Relaxed structures from a DFT study of interstitial O in amorphous InGaZnO4

They can include metastable forms and reference structures, such as a clean host or a free molecule. Learned potentials proposed many of the starting structures, and made any amorphous part.

A periodic cell (Ga24In24O97Zn24), relaxed in r2SCAN:
169
Lattice="12.9211 0 0 0 12.9211 0 0 0 12.9211" pbc="T T T"
O 11.335 3.385 0.005
Zn 11.905 5.251 0.139
O 3.618 12.346 0.058
Ga 8.873 6.843 0.188
O 8.315 3.676 0.289
O 9.06 11.476 0.277
In 3.7 4.714 0.5
O 2.848 6.758 0.491
Ga 9.984 0.075 0.633
O 5.953 7.877 0.628
Ga 4.118 8.181 0.798
O 1.259 11.259 0.847
O 6.431 1.49 1.139
O 5.806 4.868 1.125
O 11.418 9.734 1.069
O 3.461 2.511 1.328
In 7.434 9.76 1.305
O 9.614 1.648 1.489
O 0.532 2.607 1.458
In 12.123 7.851 1.498
Ga 12.514 11.096 1.513
Ga 7.919 2.446 1.628
O 12.898 5.905 1.613
O 11.494 12.657 1.626
O 3.726 9.728 1.663
O 8.128 6.525 1.884
Ga 6.22 6.477 2.007
In 2.966 11.601 2.01
In 11.473 2.7 2.068
Ga 1.993 3.197 2.348
Zn 4.907 1.547 2.369
O 2.832 4.874 2.436
Zn 1.678 6.528 2.366
O 4.506 7.275 2.584
O 0.967 8.451 2.603
O 10.766 4.435 2.879
O 6.127 10.022 2.9
O 8.789 9.86 2.985
O 3.74 0.18 3.131
Zn 9.387 5.699 3.103
O 10.783 7.296 3.218
O 8.072 2.864 3.372
O 12.611 10.98 3.376
Zn 12.16 5.489 3.728
In 4.225 9.169 3.665
O 4.972 2.85 3.767
O 6.185 5.905 3.935
Ga 0.941 9.741 3.908
In 11.324 12.576 3.87
O 11.56 1.757 3.967
Zn 3.97 5.939 3.953
Ga 9.863 8.684 3.959
O 2.586 10.656 3.969
O 9.163 0.124 4.061
O 1.877 2.732 4.107
O 0.981 6.088 4.244
Zn 9.58 2.071 4.32
Ga 7.254 9.682 4.297
In 6.653 3.877 4.399
O 8.201 8.149 4.766
Ga 3.539 3.015 4.899
O 8.576 5.225 4.945
In 2.921 12.733 5.007
O 3.344 7.631 5.058
O 0.888 0.195 5.155
Ga 7.397 6.627 5.213
Ga 7.831 12.717 5.227
In 0.204 2.462 5.397
O 5.49 9.372 5.365
O 10.657 9.549 5.378
O 6.071 0.137 5.48
O 11.947 4.289 5.473
O 3.836 4.734 5.467
Ga 1.557 7.273 5.453
O 0.767 8.948 5.597
O 7.736 10.858 5.654
O 11.23 12.351 5.93
O 3.548 1.593 6.087
O 9.444 2.598 6.166
O 6.354 3.424 6.366
In 10.013 4.558 6.454
Zn 4.692 7.919 6.532
In 9.73 11.066 6.521
In 5.59 11.159 6.64
O 3.525 11.604 6.641
Ga 12.877 12.593 6.674
O 10.162 6.724 6.842
O 6.503 6.848 6.808
O 11.625 6.896 6.905
In 12.034 8.954 6.921
In 5.641 1.584 7.007
O 1.489 3.606 6.983
Zn 12.85 5.114 7.02
O 8.559 12.813 7.007
O 1.325 6.52 7.172
O 0.044 1.41 7.296
In 2.969 5.1 7.292
Zn 6.586 4.961 7.463
Ga 9.026 1.58 7.581
O 0.363 11.044 7.598
Zn 2.242 10.685 7.651
Zn 2.31 1.995 7.766
O 3.928 6.858 7.967
O 8.524 5.018 8.116
O 5.585 9.681 8.122
O 10.675 10.157 8.12
O 11.456 4.265 8.182
O 5.732 12.625 8.228
Zn 6.656 8.118 8.386
O 4.311 2.07 8.545
O 7.5 1.954 8.587
Zn 12.025 2.382 8.611
Ga 9.295 6.654 8.578
Zn 1.73 7.726 8.751
O 2.802 9.317 8.812
O 10.302 1.468 8.868
O 8.429 8.219 9
O 2.093 0.546 9.109
O 12.816 8.478 9.051
O 5.924 4.92 9.216
Zn 7.314 0.072 9.284
O 3.085 4.415 9.296
In 4.137 0.174 9.547
Zn 9.383 9.795 9.548
Zn 7.945 3.703 9.608
Ga 4.435 9.57 9.596
In 12.363 10.477 9.573
In 4.415 6.283 9.941
O 10.496 6.387 9.873
O 8.909 11.806 9.941
Ga 11.241 4.627 10.025
O 11.945 12.536 9.987
In 4.82 3.357 10.11
Ga 10.24 0.227 10.19
O 5.508 8.103 10.219
Ga 0.798 0.083 10.332
O 12.737 3.141 10.279
O 2.246 6.677 10.425
In 1.419 4.597 10.505
O 4.138 11.182 10.502
O 9.687 3.756 10.589
O 1.141 11.186 10.565
In 11.794 7.615 10.911
O 10.833 9.567 10.866
O 12.551 5.558 11.146
O 6.572 12.886 11.137
O 4.363 1.574 11.234
O 6.731 3.19 11.188
O 4.772 5.004 11.631
Zn 7.906 11.574 11.665
Zn 6.735 8.128 11.76
O 0.971 0.922 11.933
O 9.914 1.006 11.86
O 7.637 6.208 11.879
Ga 1.957 7.585 12.006
O 3.303 8.899 11.998
Zn 6.23 1.557 12.147
In 2.41 10.754 12.055
Zn 5.235 11.684 12.117
Ga 9.69 2.907 12.196
O 2.121 3.66 12.216
Zn 0.164 2.657 12.308
O 0.301 8.195 12.335
Ga 6.729 4.679 12.383
O 6.546 10.348 12.388
In 2.821 1.486 12.598
Zn 10.106 9.841 12.646
O 8.543 8.656 12.764
O 10.699 6.84 12.911

A periodic cell (Ga24In24O97Zn24), relaxed in HSE06:
169
Lattice="12.9211 0 0 0 12.9211 0 0 0 12.9211" pbc="T T T"
O 11.342 3.393 0.013
Zn 11.893 5.27 0.129
O 3.609 12.344 0.062
Ga 8.864 6.854 0.194
O 8.302 3.648 0.269
O 9.098 11.489 0.263
In 3.69 4.726 0.489
O 2.853 6.766 0.492
Ga 10.01 0.084 0.626
O 5.943 7.883 0.636
Ga 4.112 8.186 0.817
O 1.267 11.258 0.858
O 6.431 1.497 1.138
O 5.788 4.879 1.099
O 11.438 9.732 1.056
O 3.451 2.5 1.324
In 7.411 9.741 1.316
O 9.628 1.651 1.485
O 0.527 2.616 1.465
In 12.111 7.854 1.501
Ga 12.521 11.093 1.521
Ga 7.927 2.436 1.626
O 12.877 5.919 1.611
O 11.505 12.653 1.628
O 3.729 9.723 1.696
O 8.116 6.507 1.879
Ga 6.212 6.467 2.003
In 2.967 11.588 2.017
In 11.479 2.715 2.071
Ga 1.996 3.192 2.344
Zn 4.899 1.546 2.373
O 2.826 4.872 2.418
Zn 1.657 6.524 2.36
O 4.52 7.273 2.596
O 0.94 8.454 2.61
O 10.763 4.429 2.883
O 6.124 10.006 2.914
O 8.772 9.842 2.982
O 3.744 0.156 3.134
Zn 9.378 5.689 3.109
O 10.766 7.297 3.212
O 8.07 2.872 3.364
O 12.607 10.989 3.38
Zn 12.147 5.501 3.729
In 4.225 9.167 3.681
O 4.963 2.851 3.774
Zn 3.966 5.922 3.948
O 6.188 5.871 3.932
Ga 0.93 9.743 3.91
In 11.322 12.592 3.851
O 11.568 1.76 3.96
Ga 9.844 8.673 3.959
O 2.576 10.646 3.97
O 9.167 0.129 4.064
O 1.876 2.744 4.107
O 0.974 6.091 4.241
Zn 9.582 2.076 4.323
Ga 7.249 9.676 4.304
In 6.649 3.854 4.403
O 8.178 8.131 4.751
Ga 3.532 3.017 4.907
O 8.575 5.219 4.963
O 3.333 7.627 5.044
In 2.927 12.733 5.003
O 0.913 0.211 5.165
Ga 7.387 6.61 5.209
Ga 7.845 12.702 5.232
In 0.208 2.469 5.396
Ga 1.55 7.272 5.447
O 5.479 9.377 5.381
O 10.639 9.512 5.388
O 6.095 0.128 5.508
O 11.936 4.282 5.477
O 3.824 4.732 5.481
O 0.743 8.938 5.594
O 7.75 10.849 5.648
O 11.252 12.312 5.893
O 3.56 1.59 6.083
O 9.446 2.593 6.174
O 6.357 3.41 6.365
In 10.008 4.545 6.464
Zn 4.683 7.886 6.51
In 9.749 11.054 6.501
In 5.59 11.165 6.647
O 3.538 11.601 6.617
Ga 12.878 12.601 6.659
O 6.494 6.843 6.801
O 10.17 6.693 6.871
O 11.594 6.894 6.919
In 12.024 8.936 6.921
In 5.636 1.581 7.009
O 1.493 3.598 6.971
Zn 12.84 5.115 7.013
O 8.595 12.792 6.995
O 1.321 6.518 7.161
O 0.014 1.416 7.274
In 2.951 5.101 7.296
Zn 6.59 4.95 7.471
Ga 9.045 1.553 7.578
Zn 2.247 10.709 7.647
O 0.373 11.072 7.604
Zn 2.325 1.998 7.763
O 3.901 6.861 7.963
O 8.519 5.007 8.137
O 10.687 10.16 8.104
O 11.452 4.269 8.185
O 5.647 9.729 8.152
O 5.72 12.641 8.234
Zn 6.668 8.131 8.371
O 4.319 2.078 8.548
O 7.525 1.934 8.583
Zn 12.023 2.389 8.61
Ga 9.297 6.635 8.598
Zn 1.753 7.74 8.742
O 2.834 9.332 8.785
O 10.309 1.453 8.872
O 8.44 8.207 8.994
O 12.828 8.491 9.035
O 2.101 0.544 9.11
O 5.864 4.938 9.193
Zn 7.306 0.065 9.296
O 3.052 4.413 9.291
Zn 9.399 9.791 9.536
In 4.139 0.194 9.555
Zn 7.982 3.656 9.611
Ga 4.457 9.597 9.579
In 12.371 10.48 9.56
In 4.402 6.299 9.931
O 10.51 6.384 9.879
Ga 11.257 4.626 10.028
O 8.91 11.809 9.954
O 11.953 12.526 9.998
In 4.801 3.38 10.102
Ga 10.249 0.217 10.194
O 5.491 8.113 10.217
Ga 0.806 0.073 10.329
O 12.748 3.158 10.275
O 2.254 6.692 10.431
In 1.422 4.609 10.523
O 4.14 11.198 10.496
O 9.71 3.75 10.598
O 1.138 11.181 10.573
In 11.805 7.619 10.899
O 10.846 9.56 10.856
O 12.559 5.564 11.142
O 4.356 1.592 11.229
O 6.715 3.214 11.164
O 6.572 12.9 11.153
O 4.749 5.012 11.617
Zn 7.908 11.598 11.693
Zn 6.718 8.122 11.767
O 0.995 0.931 11.916
O 9.938 1.012 11.859
O 7.629 6.215 11.888
Ga 1.961 7.597 12.011
O 3.282 8.923 12.036
Zn 6.228 1.584 12.141
In 2.405 10.773 12.06
Zn 5.233 11.69 12.113
Ga 9.707 2.906 12.204
O 2.122 3.67 12.223
Zn 0.171 2.657 12.31
O 0.295 8.173 12.326
Ga 6.721 4.685 12.371
O 6.552 10.37 12.42
In 2.829 1.486 12.595
Zn 10.11 9.835 12.646
O 8.533 8.663 12.779
O 10.684 6.85 12.912
